Relaxed point defects in In3SSe3 (P-3m1)

Each is one defect in a periodic cell, named by the atoms that it adds and removes. Nearby atoms may have rearranged, and its site needn't be the most stable one. Unless it was free, the lattice is the bulk crystal's, which may come from another functional.

One interstitial In atom (In43S14Se42, charge +3), relaxed in r2SCAN+rVV10:
99
Lattice="-8.0098 -6.9367 0 -10.0122 3.4683 0 -2.0024 3.4683 -27.6654" pbc="T T T"
In -10.047 -3.47 -26.92
In -12.12 -0.015 -26.389
In -7.907 0.034 -26.394
In -16.007 0.088 -26.401
In -10.051 3.34 -26.403
In -13.947 3.39 -26.368
In -6.109 3.548 -26.398
Se -10.009 -1.303 -25.302
Se -3.905 2.405 -25.283
Se -10.174 5.837 -25.321
Se -14.092 -1.135 -25.033
Se -15.987 2.346 -25.028
Se -11.994 2.253 -25.002
Se -8.019 2.314 -25.047
In -10.013 -3.481 -23.509
Se -14.033 1.149 -21.941
Se -6.022 1.148 -21.928
Se -10.019 1.153 -21.933
Se -8.011 4.609 -21.934
Se -11.919 -2.373 -21.804
Se -8.113 -2.384 -21.802
Se -12.025 4.725 -21.795
In -15.967 -0.053 -20.562
In -12.015 0.075 -20.57
In -14.093 3.434 -20.555
In -9.958 3.454 -20.551
In -8.038 0.054 -20.545
In -6.046 3.423 -20.549
In -10.015 -3.468 -20.107
S -13.963 -1.184 -19.059
S -6.074 -1.19 -19.06
S -12.03 2.374 -19.059
S -8.019 2.315 -18.989
S -17.967 -1.181 -18.919
S -10.024 -1.089 -18.92
S -4.058 2.275 -18.918
In -14.005 -1.17 -16.634
In -6.049 -1.164 -16.635
In -12.031 2.342 -16.635
In -8.028 2.315 -16.566
In -18.024 -1.161 -16.496
In -10.025 -1.143 -16.5
In -4.03 2.306 -16.496
Se -15.981 -2.306 -15.352
Se -6.05 1.122 -15.352
Se -14.035 1.163 -15.447
Se -10.054 1.204 -15.354
Se -12.043 -2.299 -15.323
Se -8.005 -2.295 -15.323
Se -2.015 1.138 -15.322
Se -7.987 -4.624 -12.191
Se -9.985 -1.151 -12.191
Se -5.982 -1.157 -12.193
Se -14.003 -1.146 -12.193
Se -11.997 2.306 -12.192
Se -7.99 2.312 -12.192
Se -3.993 2.307 -12.194
In -11.995 -2.305 -10.961
In -1.983 1.159 -10.953
In -15.995 -2.311 -10.945
In -7.982 -2.308 -10.942
In -13.998 1.165 -10.936
In -9.993 1.164 -10.941
In -5.993 1.155 -10.94
S -16.009 -2.301 -8.554
S -12.002 -2.302 -8.573
S -7.988 -2.311 -8.554
S -9.993 1.161 -8.552
S -6.004 1.159 -8.551
S -1.994 1.158 -8.562
S -14.004 1.168 -8.547
In -10.005 -3.466 -7.037
In -5.988 -3.451 -6.995
In -14.01 -3.445 -7.023
In -11.988 0.011 -7.019
In -7.993 0.003 -6.993
In -4 0.015 -7.003
In -9.999 3.479 -7.022
Se -12.012 -4.595 -5.697
Se -8.002 -4.611 -5.695
Se -9.995 -1.162 -5.692
Se -13.983 -1.131 -5.69
Se -5.986 -1.137 -5.663
Se -11.997 2.333 -5.688
Se -7.994 2.332 -5.688
Se -10.137 -5.726 -2.906
Se -15.941 -2.255 -2.9
Se -10.026 1.029 -2.906
Se -8.009 -2.342 -2.76
Se -12.027 -2.316 -2.74
Se -3.991 -2.316 -2.727
Se -6.039 1.151 -2.743
In -10.036 3.463 -2.001
In -14.051 -3.463 -1.533
In -10.018 -3.482 -1.527
In -6.011 -3.481 -1.521
In -11.996 0.002 -1.503
In -8.04 -0.016 -1.534
In -4.011 0.01 -1.525

One interstitial In atom (In43S14Se42, charge -1), relaxed in r2SCAN+rVV10:
99
Lattice="-8.0098 -6.9367 0 -10.0122 3.4683 0 -2.0024 3.4683 -27.6654" pbc="T T T"
In -10.017 -3.456 -26.298
In -16.031 0.022 -26.297
In -12.021 0.019 -26.292
In -8.017 0.02 -26.291
In -14.021 3.487 -26.309
In -10.016 3.481 -26.283
In -6.009 3.494 -26.293
Se -14.03 -1.124 -25.038
Se -10.02 -1.142 -25.038
Se -16.021 2.34 -25.047
Se -12.029 2.335 -25.035
Se -8.005 2.336 -25.034
Se -4.013 2.329 -25.045
Se -10.02 5.8 -25.034
Se -12.126 -2.34 -22.16
Se -7.997 -2.292 -22.151
Se -10.065 1.189 -22.22
Se -6.06 1.14 -22.073
Se -14.134 1.196 -22.067
Se -12.114 4.644 -22.114
Se -8.065 4.636 -22.129
In -10.034 -3.395 -20.859
In -12.077 0.024 -20.913
In -8.114 0.011 -20.812
In -10.084 3.48 -20.848
In -6.092 3.473 -20.763
In -16.095 -0.018 -20.708
In -14.086 3.5 -20.701
S -10.166 -1.094 -19.417
S -18.081 -1.165 -19.276
S -12.038 2.316 -19.286
S -8.076 2.279 -19.275
S -14.1 -1.16 -19.238
S -4.057 2.321 -19.211
S -6.129 -1.186 -19.083
In -9.875 -1.784 -17.082
In -18.247 -0.802 -16.867
In -11.84 2.064 -16.905
In -8.077 2.183 -16.871
In -14.261 -1.217 -16.837
In -4.107 2.176 -16.821
In -5.989 -1.234 -16.681
Se -9.914 0.705 -15.778
Se -16.288 -2.426 -15.732
Se -12.229 -2.391 -15.694
Se -12.057 4.473 -15.666
Se -13.866 1.091 -15.619
Se -6.08 1.11 -15.521
Se -7.17 -2.666 -14.882
In -9.833 -3.313 -14.129
Se -13.977 -1.122 -12.171
Se -7.957 2.336 -12.156
Se -11.989 2.367 -12.168
Se -9.973 -1.07 -12.055
Se -5.96 -1.116 -12.128
Se -4.012 2.333 -12.095
Se -7.965 -4.632 -12.034
In -15.916 -2.319 -10.868
In -12.005 -2.265 -10.88
In -7.94 -2.267 -10.865
In -13.972 1.187 -10.904
In -2.006 1.173 -10.855
In -9.986 1.287 -10.864
In -6.006 1.163 -10.835
S -15.958 -2.292 -8.474
S -11.977 -2.279 -8.492
S -7.966 -2.276 -8.479
S -13.972 1.192 -8.505
S -9.97 1.219 -8.47
S -1.981 1.181 -8.469
S -5.986 1.195 -8.44
In -13.983 -3.426 -6.893
In -9.977 -3.432 -6.919
In -5.958 -3.433 -6.925
In -11.98 0.044 -6.932
In -7.963 0.044 -6.887
In -3.969 0.041 -6.898
In -9.976 3.492 -6.891
Se -11.975 -4.577 -5.589
Se -7.967 -4.581 -5.615
Se -13.972 -1.103 -5.599
Se -9.98 -1.112 -5.611
Se -5.963 -1.125 -5.593
Se -11.984 2.345 -5.589
Se -7.971 2.357 -5.572
Se -10.008 -5.763 -2.674
Se -16.018 -2.291 -2.671
Se -12.013 -2.298 -2.674
Se -8.012 -2.294 -2.672
Se -4.007 -2.292 -2.666
Se -10.005 1.17 -2.673
Se -6.007 1.17 -2.669
In -14.018 -3.449 -1.399
In -10.011 -3.449 -1.395
In -6.012 -3.446 -1.393
In -12.013 0.019 -1.407
In -8.009 0.017 -1.389
In -4.001 0.025 -1.394
In -10.01 3.486 -1.4

One interstitial In atom (In43S14Se42, charge -3), loosely relaxed in r2SCAN+rVV10:
99
Lattice="-8.0098 -6.9367 0 -10.0122 3.4683 0 -2.0024 3.4683 -27.6654" pbc="T T T"
In -10.013 -3.464 -26.306
In -16.029 0.006 -26.327
In -12.022 0.001 -26.311
In -8.019 0.01 -26.3
In -14.025 3.47 -26.298
In -10.028 3.473 -26.313
In -6.018 3.474 -26.309
Se -14.034 -1.145 -25.055
Se -10.02 -1.151 -25.039
Se -16.032 2.31 -25.042
Se -12.024 2.31 -25.034
Se -8.026 2.329 -25.042
Se -4.013 2.323 -25.042
Se -10.011 5.788 -25.048
Se -6.117 1.088 -22.225
Se -12.013 4.556 -22.174
Se -8.072 -2.398 -22.09
Se -12.127 -2.314 -22.147
Se -14.097 1.043 -22.073
Se -10.063 1.085 -22.119
Se -8.061 4.591 -22.071
In -14.091 3.425 -20.923
In -10.151 -3.517 -20.827
In -8.064 -0.062 -20.786
In -10.059 3.392 -20.764
In -6.05 3.372 -20.806
In -16.103 -0.064 -20.68
In -12.058 -0.046 -20.702
S -4.061 2.139 -19.422
S -10.088 -1.207 -19.254
S -6.077 -1.157 -19.262
S -12.039 2.257 -19.267
S -8.007 2.291 -19.262
S -18.068 -1.209 -19.204
S -14.023 -1.228 -19.12
In -3.519 2.664 -17.047
In -5.948 -0.893 -16.861
In -11.826 2.077 -16.863
In -10.264 -1.618 -16.84
In -17.914 -1.179 -16.796
In -7.88 2.35 -16.842
In -13.99 -1.088 -16.699
Se -9.765 0.957 -15.778
Se -5.69 1.457 -15.765
Se -7.957 -2.266 -15.688
Se -14.044 1.332 -15.666
Se -11.839 4.395 -15.7
Se -15.971 -2.308 -15.521
Se -12.136 -1.445 -14.963
In -10.361 -3.595 -13.919
Se -5.877 -1.652 -12.689
Se -12.055 2.347 -12.173
Se -8.154 2.466 -12.221
Se -14.028 -1.274 -12.055
Se -10.116 -1.188 -11.986
Se -8.162 -4.46 -11.884
Se -4.31 2.075 -11.859
In -14.088 1.149 -11.023
In -16.131 -2.265 -10.87
In -7.796 -1.839 -10.874
In -10.059 1.234 -10.946
In -12.122 -2.479 -10.795
In -2.106 1.127 -10.82
In -6.607 0.765 -10.713
S -13.981 1.208 -8.596
S -15.961 -2.316 -8.457
S -7.922 -2.305 -8.454
S -9.931 1.2 -8.531
S -11.929 -2.308 -8.412
S -1.962 1.175 -8.419
S -5.891 1.311 -8.333
In -5.935 -3.438 -7.019
In -11.92 0.048 -7.028
In -9.919 -3.416 -6.88
In -7.841 0.029 -6.934
In -3.949 0.08 -6.909
In -9.935 3.496 -6.939
In -13.924 -3.46 -6.806
Se -7.911 -4.591 -5.596
Se -5.889 -1.162 -5.574
Se -13.93 -1.069 -5.641
Se -9.923 -1.066 -5.622
Se -11.953 2.326 -5.636
Se -11.882 -4.575 -5.479
Se -7.978 2.338 -5.545
Se -10.003 -5.78 -2.677
Se -16.016 -2.295 -2.676
Se -12.008 -2.294 -2.682
Se -8.01 -2.303 -2.684
Se -3.999 -2.309 -2.662
Se -10.022 1.167 -2.674
Se -6.006 1.158 -2.676
In -14.014 -3.454 -1.426
In -10.011 -3.46 -1.417
In -6.013 -3.452 -1.405
In -12.013 0.01 -1.398
In -8.02 0.011 -1.418
In -4 0.012 -1.41
In -10.007 3.479 -1.408

One interstitial In atom (In43S14Se42, charge +2, atomic moments summing to 0.7 μB), relaxed in r2SCAN+rVV10:
99
Lattice="-8.0098 -6.9367 0 -10.0122 3.4683 0 -2.0024 3.4683 -27.6654" pbc="T T T"
In -10.049 -3.457 -26.882
In -12.118 0.007 -26.493
In -7.938 0.037 -26.488
In -15.998 0.075 -26.506
In -13.992 3.401 -26.478
In -10.049 3.362 -26.498
In -6.101 3.535 -26.493
Se -10.026 -1.232 -25.36
Se -3.958 2.374 -25.353
Se -10.119 5.819 -25.389
Se -14.079 -1.137 -25.138
Se -16.013 2.336 -25.133
Se -12.019 2.281 -25.119
Se -8.024 2.32 -25.146
In -10.012 -3.48 -23.493
Se -14.035 1.159 -21.847
Se -10.023 1.162 -21.839
Se -6.017 1.161 -21.824
Se -8.01 4.624 -21.83
Se -11.955 -2.338 -21.713
Se -8.075 -2.346 -21.715
Se -12.033 4.692 -21.708
In -15.974 -0.028 -20.461
In -12.022 0.08 -20.471
In -8.031 0.058 -20.461
In -14.084 3.44 -20.455
In -6.04 3.447 -20.454
In -9.974 3.463 -20.468
In -10.016 -3.455 -20.1
S -13.985 -1.157 -18.937
S -6.047 -1.17 -18.935
S -8.018 2.324 -18.897
S -12.021 2.363 -18.935
S -17.981 -1.169 -18.842
S -10.024 -1.086 -18.842
S -4.054 2.296 -18.837
In -14.016 -1.161 -16.526
In -6.021 -1.159 -16.525
In -12.023 2.314 -16.524
In -8.021 2.311 -16.487
In -18.023 -1.163 -16.432
In -10.018 -1.146 -16.434
In -4.022 2.311 -16.428
Se -15.994 -2.313 -15.263
Se -6.037 1.137 -15.261
Se -14.027 1.158 -15.31
Se -10.03 1.188 -15.258
Se -12.035 -2.297 -15.245
Se -8.002 -2.3 -15.249
Se -2.011 1.14 -15.249
Se -17.994 -1.166 -12.201
Se -13.992 -1.161 -12.206
Se -9.979 -1.166 -12.202
Se -5.976 -1.169 -12.204
Se -11.99 2.297 -12.2
Se -7.984 2.304 -12.2
Se -3.983 2.3 -12.205
In -15.987 -2.317 -10.965
In -11.987 -2.316 -10.974
In -7.976 -2.319 -10.962
In -9.985 1.149 -10.962
In -5.984 1.146 -10.965
In -1.978 1.149 -10.971
In -13.991 1.15 -10.959
S -16.009 -2.312 -8.581
S -12 -2.313 -8.593
S -7.992 -2.318 -8.58
S -6 1.149 -8.581
S -1.991 1.149 -8.588
S -14.002 1.155 -8.577
S -9.994 1.152 -8.58
In -14.008 -3.46 -7.051
In -10.004 -3.475 -7.054
In -5.992 -3.462 -7.033
In -11.992 0.003 -7.041
In -7.996 -0.001 -7.029
In -3.996 0.002 -7.04
In -10.001 3.468 -7.045
Se -12.013 -4.613 -5.736
Se -7.997 -4.622 -5.732
Se -9.996 -1.165 -5.73
Se -13.993 -1.143 -5.732
Se -5.989 -1.147 -5.716
Se -11.999 2.323 -5.72
Se -7.994 2.325 -5.726
Se -10.111 -5.745 -2.969
Se -15.97 -2.269 -2.97
Se -10.032 1.068 -2.962
Se -12.027 -2.313 -2.867
Se -8.015 -2.338 -2.85
Se -4.001 -2.308 -2.831
Se -6.042 1.155 -2.842
In -10.036 3.471 -1.957
In -14.04 -3.454 -1.63
In -10.034 -3.477 -1.622
In -6.012 -3.478 -1.608
In -12.013 -0.006 -1.605
In -8.041 -0.013 -1.619
In -4.02 0.015 -1.61

One interstitial In atom (In43S14Se42, charge -2, atomic moments summing to 0.6 μB), loosely relaxed in r2SCAN+rVV10:
99
Lattice="-8.0098 -6.9367 0 -10.0122 3.4683 0 -2.0024 3.4683 -27.6654" pbc="T T T"
In -10.005 -3.478 -26.29
In -16.02 -0.01 -26.317
In -12.008 -0.015 -26.292
In -8.008 -0.007 -26.283
In -14.013 3.457 -26.283
In -10.015 3.457 -26.3
In -6.006 3.458 -26.293
Se -14.025 -1.16 -25.046
Se -10.008 -1.167 -25.023
Se -16.018 2.293 -25.033
Se -12.013 2.295 -25.027
Se -8.013 2.313 -25.03
Se -4.001 2.308 -25.029
Se -10.002 5.773 -25.041
Se -6.083 1.089 -22.219
Se -11.991 4.553 -22.162
Se -8.047 -2.402 -22.089
Se -12.104 -2.319 -22.135
Se -14.072 1.035 -22.065
Se -10.04 1.086 -22.112
Se -8.034 4.587 -22.064
In -14.063 3.417 -20.92
In -10.122 -3.519 -20.826
In -8.033 -0.065 -20.801
In -10.035 3.393 -20.759
In -6.027 3.369 -20.798
In -16.076 -0.072 -20.679
In -12.029 -0.049 -20.702
S -4.039 2.142 -19.408
S -10.06 -1.205 -19.255
S -6.057 -1.156 -19.266
S -12.024 2.257 -19.252
S -7.989 2.292 -19.257
S -18.05 -1.205 -19.195
S -13.997 -1.225 -19.095
In -3.541 2.693 -17.055
In -5.949 -0.857 -16.878
In -10.274 -1.565 -16.845
In -17.918 -1.146 -16.794
In -11.843 2.114 -16.849
In -7.888 2.378 -16.846
In -14.007 -1.054 -16.682
Se -9.775 0.997 -15.767
Se -5.7 1.484 -15.754
Se -7.957 -2.228 -15.681
Se -11.854 4.435 -15.694
Se -14.072 1.366 -15.637
Se -15.981 -2.283 -15.509
Se -12.142 -1.37 -14.925
In -10.391 -3.498 -14.041
Se -5.984 -1.367 -12.347
Se -8.169 2.451 -12.301
Se -12.078 2.318 -12.171
Se -8.132 -4.605 -12.05
Se -14.08 -1.202 -12.109
Se -10.088 -1.141 -12.022
Se -4.274 2.179 -11.938
In -16.1 -2.313 -10.877
In -7.984 -2.227 -10.896
In -14.058 1.135 -10.931
In -2.137 1.123 -10.864
In -10.029 1.26 -10.92
In -12.127 -2.377 -10.85
In -6.483 0.89 -10.823
S -15.972 -2.322 -8.475
S -11.969 -2.296 -8.463
S -7.939 -2.286 -8.498
S -13.979 1.177 -8.525
S -9.956 1.203 -8.515
S -1.974 1.175 -8.474
S -5.916 1.214 -8.405
In -5.944 -3.454 -6.963
In -11.952 0.032 -6.965
In -13.949 -3.469 -6.873
In -9.951 -3.433 -6.929
In -3.964 0.049 -6.903
In -7.887 0.05 -6.94
In -9.959 3.482 -6.94
Se -7.95 -4.6 -5.625
Se -5.938 -1.161 -5.585
Se -13.954 -1.116 -5.621
Se -9.934 -1.1 -5.64
Se -11.968 2.334 -5.62
Se -7.977 2.344 -5.572
Se -11.921 -4.58 -5.544
Se -9.999 -5.793 -2.662
Se -16.014 -2.312 -2.669
Se -11.997 -2.311 -2.667
Se -8.003 -2.323 -2.67
Se -3.992 -2.325 -2.655
Se -10.01 1.148 -2.666
Se -5.998 1.142 -2.673
In -14.008 -3.473 -1.416
In -10.002 -3.475 -1.395
In -6.003 -3.471 -1.389
In -12.004 -0.005 -1.384
In -8.007 -0.007 -1.404
In -3.996 -0.006 -1.395
In -10.001 3.462 -1.394

One interstitial Se atom (In42S14Se43, charge +2), relaxed in r2SCAN+rVV10:
99
Lattice="-8.0098 -6.9367 0 -10.0122 3.4683 0 -2.0024 3.4683 -27.6654" pbc="T T T"
In -12.071 6.647 -26.625
In -12.306 0.14 -26.532
In -7.86 0.122 -26.485
In -16.104 0.002 -26.4
In -10.047 3.427 -26.397
In -14.07 3.453 -26.385
In -6.039 3.503 -26.405
Se -10.103 -1.209 -25.697
Se -14.079 -1.132 -25.086
Se -16.08 2.309 -25.069
Se -12.061 2.31 -25.069
Se -8.03 2.327 -25.079
Se -4.043 2.32 -25.127
Se -10.089 5.768 -25.127
Se -10.03 -1.959 -23.3
Se -9.959 1.242 -21.961
Se -14.03 1.189 -21.942
Se -5.996 1.231 -21.905
Se -7.911 4.674 -21.874
Se -12.005 4.783 -21.907
Se -7.934 -2.291 -21.813
Se -12.011 -2.235 -21.846
In -13.991 3.508 -20.654
In -10.015 3.547 -20.668
In -7.986 0.077 -20.555
In -11.963 0.166 -20.62
In -15.848 -0.04 -20.421
In -6.142 3.378 -20.364
In -9.962 -3.472 -20.318
S -12.01 2.385 -19.058
S -13.903 -1.189 -18.994
S -17.948 -1.132 -18.961
S -9.988 -1.115 -19.018
S -5.982 -1.146 -19.035
S -4.027 2.341 -18.977
S -8.086 2.303 -18.945
In -14.003 -1.166 -16.575
In -10.004 -1.159 -16.604
In -6.015 -1.168 -16.629
In -12.019 2.303 -16.649
In -4.009 2.319 -16.558
In -18.021 -1.158 -16.549
In -8.012 2.3 -16.531
Se -8.006 -2.296 -15.364
Se -6.001 1.132 -15.358
Se -14.016 1.167 -15.4
Se -10.046 1.152 -15.371
Se -12.018 4.601 -15.375
Se -16.003 -2.307 -15.345
Se -11.995 -2.302 -15.349
Se -17.991 -1.155 -12.223
Se -9.976 -1.152 -12.218
Se -5.971 -1.156 -12.219
Se -13.987 -1.15 -12.22
Se -11.982 2.311 -12.221
Se -7.978 2.311 -12.219
Se -3.977 2.31 -12.22
In -15.987 -2.308 -10.973
In -11.982 -2.307 -10.978
In -7.974 -2.307 -10.972
In -13.982 1.164 -10.964
In -9.981 1.163 -10.967
In -5.978 1.158 -10.966
In -1.971 1.16 -10.975
S -15.995 -2.299 -8.588
S -11.994 -2.299 -8.594
S -7.983 -2.301 -8.588
S -13.993 1.17 -8.58
S -9.987 1.167 -8.583
S -5.988 1.166 -8.581
S -1.98 1.166 -8.59
In -9.993 -3.456 -7.05
In -13.996 -3.448 -7.034
In -5.987 -3.447 -7.027
In -11.988 0.017 -7.032
In -7.987 0.015 -7.02
In -3.984 0.018 -7.021
In -9.985 3.487 -7.037
Se -11.994 -4.598 -5.719
Se -7.993 -4.604 -5.722
Se -13.994 -1.129 -5.72
Se -9.99 -1.149 -5.719
Se -5.983 -1.133 -5.704
Se -11.987 2.335 -5.719
Se -7.986 2.336 -5.714
Se -10.051 1.047 -2.871
Se -10.081 -5.797 -2.831
Se -16.043 -2.323 -2.816
Se -12.103 -2.313 -2.829
Se -8.041 -2.319 -2.795
Se -4.011 -2.305 -2.791
Se -6.055 1.147 -2.769
In -10.061 3.389 -1.711
In -10.084 -3.468 -1.635
In -6.028 -3.474 -1.598
In -14.062 -3.475 -1.519
In -12.047 -0.024 -1.522
In -8.056 -0.01 -1.519
In -4.052 0.001 -1.519

One interstitial Se atom (In42S14Se43, charge +4), loosely relaxed in r2SCAN+rVV10:
99
Lattice="-8.0098 -6.9367 0 -10.0122 3.4683 0 -2.0024 3.4683 -27.6654" pbc="T T T"
In -10.056 -3.46 -26.875
In -12.104 -0.015 -26.368
In -7.896 0.032 -26.37
In -15.988 0.099 -26.378
In -10.016 3.379 -26.365
In -6.063 3.561 -26.376
In -13.936 3.44 -26.339
Se -9.992 -1.294 -25.257
Se -10.163 5.875 -25.292
Se -3.88 2.43 -25.214
Se -14.074 -1.119 -25.018
Se -11.976 2.266 -25.019
Se -7.983 2.319 -25.048
Se -15.966 2.359 -25.022
Se -9.956 -3.413 -23.485
Se -14.069 1.125 -22.002
Se -10.05 1.146 -22.011
Se -6.061 1.12 -21.978
Se -8.01 4.584 -21.991
Se -11.947 -2.384 -21.879
Se -8.135 -2.394 -21.915
Se -12.05 4.709 -21.896
In -15.959 -0.109 -20.587
In -12.032 0.075 -20.621
In -8.088 0.08 -20.573
In -14.132 3.408 -20.612
In -6.072 3.381 -20.57
In -9.981 3.452 -20.62
In -10.052 -3.492 -20.189
S -13.957 -1.217 -19.112
S -6.133 -1.233 -19.142
S -12.052 2.38 -19.129
S -17.993 -1.184 -19.006
S -10.044 -1.107 -19.003
S -8.057 2.314 -19.023
S -4.084 2.252 -18.989
In -14.023 -1.185 -16.675
In -6.08 -1.189 -16.704
In -12.045 2.326 -16.694
In -18.043 -1.172 -16.57
In -10.044 -1.159 -16.569
In -8.049 2.297 -16.592
In -4.048 2.294 -16.556
Se -14.058 1.156 -15.511
Se -16.008 -2.312 -15.402
Se -12.055 -2.313 -15.377
Se -8.031 -2.313 -15.38
Se -6.058 1.095 -15.412
Se -10.081 1.177 -15.401
Se -12.04 4.596 -15.387
Se -17.993 -1.161 -12.151
Se -9.977 -1.154 -12.16
Se -5.978 -1.163 -12.157
Se -13.996 -1.149 -12.161
Se -11.991 2.31 -12.152
Se -7.985 2.312 -12.155
Se -3.982 2.306 -12.161
In -15.986 -2.31 -10.904
In -11.987 -2.305 -10.929
In -7.978 -2.31 -10.905
In -13.991 1.162 -10.899
In -9.987 1.162 -10.906
In -5.983 1.153 -10.91
In -1.977 1.16 -10.907
S -15.994 -2.3 -8.502
S -11.99 -2.302 -8.532
S -7.979 -2.313 -8.507
S -13.989 1.173 -8.501
S -9.983 1.163 -8.506
S -5.992 1.163 -8.51
S -1.98 1.159 -8.507
In -9.992 -3.461 -6.993
In -13.998 -3.442 -6.992
In -5.971 -3.445 -6.954
In -11.975 0.015 -6.989
In -7.98 0.001 -6.965
In -3.987 0.024 -6.968
In -9.986 3.483 -6.971
Se -12.007 -4.586 -5.644
Se -7.984 -4.6 -5.629
Se -9.984 -1.159 -5.638
Se -13.964 -1.127 -5.635
Se -5.974 -1.131 -5.605
Se -11.989 2.333 -5.63
Se -7.98 2.33 -5.63
Se -10.115 -5.726 -2.913
Se -15.944 -2.249 -2.893
Se -10.015 1.057 -2.887
Se -12.013 -2.292 -2.685
Se -8.004 -2.31 -2.714
Se -3.995 -2.306 -2.708
Se -6.017 1.167 -2.729
In -10.028 3.481 -1.954
In -14.059 -3.451 -1.524
In -10.003 -3.503 -1.521
In -6.011 -3.487 -1.511
In -11.987 0.046 -1.483
In -8.028 0.032 -1.517
In -3.984 0.025 -1.514

One interstitial Se atom (In42S14Se43, charge -2), relaxed in r2SCAN+rVV10:
99
Lattice="-8.0098 -6.9367 0 -10.0122 3.4683 0 -2.0024 3.4683 -27.6654" pbc="T T T"
In -10.014 -3.452 -26.229
In -16.024 0.015 -26.228
In -12.015 0.016 -26.219
In -8.012 0.021 -26.221
In -14.022 3.49 -26.226
In -10.02 3.486 -26.225
In -6.013 3.485 -26.218
Se -14.02 -1.132 -24.961
Se -10.012 -1.14 -24.956
Se -16.022 2.328 -24.965
Se -12.026 2.335 -24.962
Se -8.019 2.337 -24.962
Se -4.005 2.336 -24.957
Se -10.019 5.802 -24.96
Se -6.105 1.12 -22.047
Se -10.07 1.212 -22.021
Se -8.031 4.603 -21.997
Se -12.105 -2.278 -21.925
Se -7.999 -2.327 -21.891
Se -14.081 1.143 -21.887
Se -12.058 4.566 -21.902
In -10.08 -3.468 -20.905
In -8.074 0.023 -20.579
In -12.012 0.097 -20.568
In -6.088 3.436 -20.584
In -14.173 3.475 -20.589
In -16.012 -0.1 -20.505
In -10.024 3.451 -20.523
S -8.053 2.27 -19.124
S -6.193 -1.351 -19.031
S -13.802 -1.179 -19.042
S -12.159 2.549 -19.026
S -10.093 -0.177 -18.898
S -4.897 1.809 -18.922
S -17.076 -1.715 -18.797
Se -9.961 -3.519 -18.286
In -10.051 -1.314 -16.766
In -3.89 2.338 -16.785
In -14.091 -1.23 -16.656
In -18.104 -1.125 -16.691
In -11.959 2.258 -16.651
In -8.022 2.286 -16.693
In -6.038 -1.115 -16.646
Se -14.032 1.132 -15.468
Se -12.075 -2.325 -15.366
Se -9.993 1.115 -15.389
Se -6.006 1.174 -15.404
Se -16.027 -2.372 -15.34
Se -7.992 -2.292 -15.339
Se -12.03 4.553 -15.345
Se -17.987 -1.158 -12.292
Se -13.982 -1.154 -12.29
Se -9.976 -1.161 -12.292
Se -5.963 -1.158 -12.289
Se -11.977 2.3 -12.284
Se -7.973 2.305 -12.291
Se -3.972 2.308 -12.291
In -15.983 -2.314 -11.07
In -11.98 -2.31 -11.066
In -7.969 -2.31 -11.066
In -13.981 1.155 -11.053
In -9.97 1.153 -11.059
In -5.972 1.157 -11.06
In -1.967 1.153 -11.067
S -15.993 -2.308 -8.663
S -11.988 -2.305 -8.659
S -7.981 -2.308 -8.66
S -9.986 1.157 -8.654
S -5.977 1.16 -8.653
S -1.973 1.157 -8.66
S -13.989 1.161 -8.649
In -13.988 -3.461 -7.096
In -9.984 -3.459 -7.091
In -5.977 -3.458 -7.096
In -11.987 0.012 -7.082
In -7.985 0.012 -7.081
In -3.976 0.009 -7.081
In -9.985 3.478 -7.091
Se -11.985 -4.608 -5.758
Se -7.98 -4.608 -5.765
Se -13.989 -1.144 -5.761
Se -9.983 -1.144 -5.756
Se -5.98 -1.142 -5.758
Se -11.983 2.33 -5.751
Se -7.979 2.33 -5.758
Se -10.011 -5.766 -2.637
Se -16.016 -2.298 -2.639
Se -12.01 -2.298 -2.633
Se -8.009 -2.3 -2.633
Se -4.006 -2.294 -2.636
Se -10.013 1.17 -2.639
Se -6.004 1.167 -2.636
In -14.016 -3.454 -1.348
In -10.01 -3.452 -1.34
In -6.005 -3.452 -1.343
In -12.017 0.021 -1.346
In -8.011 0.019 -1.346
In -4.001 0.02 -1.34
In -10.011 3.487 -1.349
